Relaxed surfaces of Pt13Cu2Ni3 (P-31m)

Miller indices refer to the conventional cell with roughly a = 4.7 Å, c = 13.2 Å. A slab's termination, or an adsorbate's site, needn't be the most stable one. Unless it was free, the lattice is the bulk crystal's, which may come from another functional.

A (0001) slab (2 Cu, 3 Ni and 13 Pt atoms, net moment 4.7 μB), relaxed in RPBE with the first 9 atoms held:
18
Lattice="4.7999 0 0 -2.4 4.1568 0 0 0 25.2691" pbc="T T F"
Pt 3.198 0 5.867
Pt 0.801 1.387 5.867
Pt -1.599 2.769 5.867
Ni 0 0 7.953
Ni 2.4 1.386 7.958
Ni 0 2.771 7.958
Pt 1.602 0 10.032
Pt -0.801 1.387 10.032
Pt 1.599 2.77 10.032
Pt 3.199 0 12.447
Pt 0.801 1.387 12.447
Pt -1.599 2.77 12.447
Pt 0 0 14.671
Cu 2.4 1.386 14.661
Cu 0 2.771 14.661
Pt 1.612 0 16.884
Pt -0.806 1.396 16.884
Pt 1.594 2.761 16.884

A (0001) slab with O added as an adsorbate (6 Cu, 9 Ni, 1 O and 39 Pt atoms, net moment 13.7 μB), relaxed in RPBE with the first 27 atoms held:
55
Lattice="0 8.3137 0 -7.1999 4.1568 0 0 0 25.2691" pbc="T T F"
Pt -1.599 2.769 5.867
Pt -4.002 4.157 5.867
Pt -6.399 5.544 5.867
Pt -1.599 5.544 5.867
Pt -3.999 6.926 5.867
Pt -6.402 8.314 5.867
Pt -1.602 8.314 5.867
Pt -3.999 9.701 5.867
Pt -6.399 11.083 5.867
Ni 0 0 7.953
Ni -2.4 1.386 7.958
Ni -4.8 2.771 7.958
Ni 0 2.771 7.958
Ni -2.4 4.157 7.953
Ni -4.8 5.542 7.958
Ni 0 5.542 7.958
Ni -2.4 6.928 7.958
Ni -4.8 8.314 7.953
Pt -0.801 1.387 10.032
Pt -3.201 2.77 10.032
Pt -5.598 4.157 10.032
Pt -0.798 4.157 10.032
Pt -3.201 5.544 10.032
Pt -5.601 6.926 10.032
Pt -0.801 6.926 10.032
Pt -3.198 8.314 10.032
Pt -5.601 9.701 10.032
Pt -3.991 6.922 12.446
Pt -6.397 8.314 12.436
Pt -3.991 9.705 12.446
Pt -1.593 2.767 12.454
Pt -3.992 4.157 12.462
Pt -6.392 5.541 12.451
Pt -1.593 5.546 12.454
Pt -1.602 8.314 12.455
Pt -6.392 11.087 12.451
Cu -7.182 6.93 14.649
Cu -7.182 9.697 14.649
Cu -2.402 1.409 14.684
Cu -4.764 2.776 14.694
Pt -7.162 4.157 14.683
Pt -2.392 4.157 14.705
Cu -4.764 5.537 14.694
Cu -2.402 6.905 14.684
Pt -4.782 8.314 14.656
Pt -0.792 1.402 16.855
Pt -5.657 4.157 16.916
Pt -0.736 4.157 16.886
Pt -5.588 6.942 16.878
Pt -0.792 6.912 16.855
Pt -3.169 8.314 16.877
Pt -5.588 9.685 16.878
Pt -3.117 2.692 17.046
Pt -3.117 5.622 17.046
O -4.049 4.157 18.161

A (0001) slab with O added as an adsorbate (6 Cu, 9 Ni, 1 O and 39 Pt atoms, net moment 13.8 μB), relaxed in RPBE with the first 27 atoms held:
55
Lattice="0 8.3137 0 -7.1999 4.1568 0 0 0 25.2691" pbc="T T F"
Pt -1.599 2.769 5.867
Pt -4.002 4.157 5.867
Pt -6.399 5.544 5.867
Pt -1.599 5.544 5.867
Pt -3.999 6.926 5.867
Pt -6.402 8.314 5.867
Pt -1.602 8.314 5.867
Pt -3.999 9.701 5.867
Pt -6.399 11.083 5.867
Ni 0 0 7.953
Ni -2.4 1.386 7.958
Ni -4.8 2.771 7.958
Ni 0 2.771 7.958
Ni -2.4 4.157 7.953
Ni -4.8 5.542 7.958
Ni 0 5.542 7.958
Ni -2.4 6.928 7.958
Ni -4.8 8.314 7.953
Pt -0.801 1.387 10.032
Pt -3.201 2.77 10.032
Pt -5.598 4.157 10.032
Pt -0.798 4.157 10.032
Pt -3.201 5.544 10.032
Pt -5.601 6.926 10.032
Pt -0.801 6.926 10.032
Pt -3.198 8.314 10.032
Pt -5.601 9.701 10.032
Pt -4.002 4.154 12.445
Pt -6.401 5.546 12.445
Pt -3.996 6.928 12.445
Pt -1.603 2.77 12.457
Pt -1.599 5.545 12.456
Pt -6.403 8.314 12.456
Pt -1.6 8.317 12.457
Pt -3.997 9.698 12.457
Pt -6.398 11.082 12.456
Cu -4.8 5.542 14.647
Cu 0 5.542 14.648
Cu -2.4 1.386 14.705
Cu -0.018 2.772 14.676
Pt -2.436 4.139 14.692
Pt -7.197 4.197 14.692
Cu -2.39 6.943 14.676
Pt -4.767 8.291 14.692
Cu -4.792 11.068 14.676
Pt -5.569 4.146 16.877
Pt -0.781 4.179 16.878
Pt -3.206 5.575 16.877
Pt -5.625 6.907 16.877
Pt -0.791 6.9 16.878
Pt -5.629 9.705 16.878
Pt -0.734 1.361 17.011
Pt -3.212 2.841 17.011
Pt -3.254 8.269 17.011
O -2.4 1.386 18.223

A (0001) slab with OH added as an adsorbate (6 Cu, 1 H, 9 Ni, 1 O and 39 Pt atoms, net moment 13.4 μB), relaxed in RPBE with the first 27 atoms held:
56
Lattice="0 8.3137 0 -7.1999 4.1568 0 0 0 25.2691" pbc="T T F"
Pt -1.599 2.769 5.867
Pt -4.002 4.157 5.867
Pt -6.399 5.544 5.867
Pt -1.599 5.544 5.867
Pt -3.999 6.926 5.867
Pt -6.402 8.314 5.867
Pt -1.602 8.314 5.867
Pt -3.999 9.701 5.867
Pt -6.399 11.083 5.867
Ni 0 0 7.953
Ni -2.4 1.386 7.958
Ni -4.8 2.771 7.958
Ni 0 2.771 7.958
Ni -2.4 4.157 7.953
Ni -4.8 5.542 7.958
Ni 0 5.542 7.958
Ni -2.4 6.928 7.958
Ni -4.8 8.314 7.953
Pt -0.801 1.387 10.032
Pt -3.201 2.77 10.032
Pt -5.598 4.157 10.032
Pt -0.798 4.157 10.032
Pt -3.201 5.544 10.032
Pt -5.601 6.926 10.032
Pt -0.801 6.926 10.032
Pt -3.198 8.314 10.032
Pt -5.601 9.701 10.032
Pt -1.6 2.765 12.447
Pt -4.006 4.153 12.447
Pt -6.401 5.541 12.446
Pt -1.601 5.54 12.443
Pt -1.606 8.311 12.447
Pt -6.4 11.079 12.447
Pt -4.004 6.927 12.464
Pt -6.399 8.309 12.464
Pt -4.002 9.696 12.451
Pt 0.001 0.001 14.665
Pt -2.401 4.155 14.662
Cu -4.811 5.545 14.686
Cu -7.192 6.92 14.686
Cu -2.401 6.928 14.663
Pt -4.839 8.247 14.722
Cu -7.199 9.699 14.663
Cu -2.418 9.692 14.655
Cu -4.797 11.066 14.655
Pt -0.806 1.4 16.864
Pt -3.197 2.776 16.876
Pt -5.584 4.158 16.864
Pt -0.798 4.177 16.873
Pt -3.184 5.554 16.873
Pt -0.795 6.936 16.881
Pt -3.17 8.334 16.876
Pt -5.597 9.735 16.876
Pt -5.573 6.974 17.046
O -5.803 6.577 19.018
H -5.373 7.321 19.479

A (0001) slab with OH added as an adsorbate (6 Cu, 1 H, 9 Ni, 1 O and 39 Pt atoms, net moment 13.5 μB), relaxed in RPBE with the first 27 atoms held:
56
Lattice="0 8.3137 0 -7.1999 4.1568 0 0 0 25.2691" pbc="T T F"
Pt -1.599 2.769 5.867
Pt -4.002 4.157 5.867
Pt -6.399 5.544 5.867
Pt -1.599 5.544 5.867
Pt -3.999 6.926 5.867
Pt -6.402 8.314 5.867
Pt -1.602 8.314 5.867
Pt -3.999 9.701 5.867
Pt -6.399 11.083 5.867
Ni 0 0 7.953
Ni -2.4 1.386 7.958
Ni -4.8 2.771 7.958
Ni 0 2.771 7.958
Ni -2.4 4.157 7.953
Ni -4.8 5.542 7.958
Ni 0 5.542 7.958
Ni -2.4 6.928 7.958
Ni -4.8 8.314 7.953
Pt -0.801 1.387 10.032
Pt -3.201 2.77 10.032
Pt -5.598 4.157 10.032
Pt -0.798 4.157 10.032
Pt -3.201 5.544 10.032
Pt -5.601 6.926 10.032
Pt -0.801 6.926 10.032
Pt -3.198 8.314 10.032
Pt -5.601 9.701 10.032
Pt -1.6 2.762 12.44
Pt -4.004 4.15 12.443
Pt -6.397 5.536 12.448
Pt -1.602 5.541 12.439
Pt -6.396 11.076 12.444
Pt -4.004 6.928 12.462
Pt -6.4 8.309 12.454
Pt -1.6 8.311 12.45
Pt -4.007 9.693 12.471
Cu -2.399 6.948 14.648
Cu -2.425 9.694 14.64
Cu -4.805 2.799 14.697
Pt -7.162 4.136 14.676
Pt -2.392 4.15 14.652
Cu -4.806 5.534 14.679
Cu -0.008 5.545 14.659
Cu -7.194 6.922 14.662
Pt -4.852 8.274 14.724
Pt -0.851 1.43 16.818
Pt -3.147 5.574 16.833
Pt -3.197 2.799 16.884
Pt -0.781 4.185 16.876
Pt -0.805 6.948 16.888
Pt -3.175 8.353 16.874
Pt -5.602 9.758 16.877
Pt -5.616 4.192 16.978
Pt -5.551 6.974 16.969
O -5.542 5.664 18.695
H -6.453 5.643 19.048

A (0001) slab with OH added as an adsorbate (6 Cu, 1 H, 9 Ni, 1 O and 39 Pt atoms, net moment 12.7 μB), relaxed in RPBE with the first 27 atoms held:
56
Lattice="0 8.3137 0 -7.1999 4.1568 0 0 0 25.2691" pbc="T T F"
Pt -0.806 1.395 5.88
Pt -3.206 2.761 5.88
Pt -5.589 4.157 5.88
Pt -0.789 4.157 5.88
Pt -3.206 5.552 5.88
Pt -5.606 6.918 5.88
Pt -0.806 6.918 5.88
Pt -3.189 8.314 5.88
Pt -5.606 9.709 5.88
Pt 0 0 8.092
Cu -2.4 1.386 8.103
Cu -4.8 2.771 8.103
Cu 0 2.771 8.103
Pt -2.4 4.157 8.092
Cu -4.8 5.542 8.103
Cu 0 5.542 8.103
Cu -2.4 6.928 8.103
Pt -4.8 8.314 8.092
Pt -1.599 2.769 10.316
Pt -4.003 4.157 10.316
Pt -6.399 5.545 10.316
Pt -1.599 5.545 10.316
Pt -3.999 6.926 10.316
Pt -6.403 8.314 10.316
Pt -1.603 8.314 10.316
Pt -3.999 9.702 10.316
Pt -6.399 11.083 10.316
Pt -0.803 1.391 12.727
Pt -3.204 2.769 12.731
Pt -5.597 4.157 12.728
Pt -0.802 4.157 12.742
Pt -3.204 5.545 12.733
Pt -5.602 6.924 12.741
Pt -0.803 6.923 12.726
Pt -3.198 8.314 12.727
Pt -5.603 9.705 12.737
Ni -2.4 1.388 14.796
Ni -4.779 2.821 14.821
Ni -0.002 2.768 14.803
Ni -7.198 4.156 14.798
Ni -2.465 4.156 14.841
Ni -4.779 5.492 14.824
Ni 0 5.548 14.802
Ni -2.398 6.926 14.796
Ni -4.798 8.317 14.803
Pt -1.584 2.763 16.887
Pt -6.404 5.551 16.887
Pt -1.584 5.551 16.887
Pt -3.996 6.939 16.884
Pt -6.398 8.314 16.892
Pt -1.598 8.314 16.89
Pt -3.996 9.689 16.879
Pt -6.405 11.077 16.884
Pt -3.99 4.16 17.016
O -4.053 4.053 19.052
H -3.969 4.965 19.386
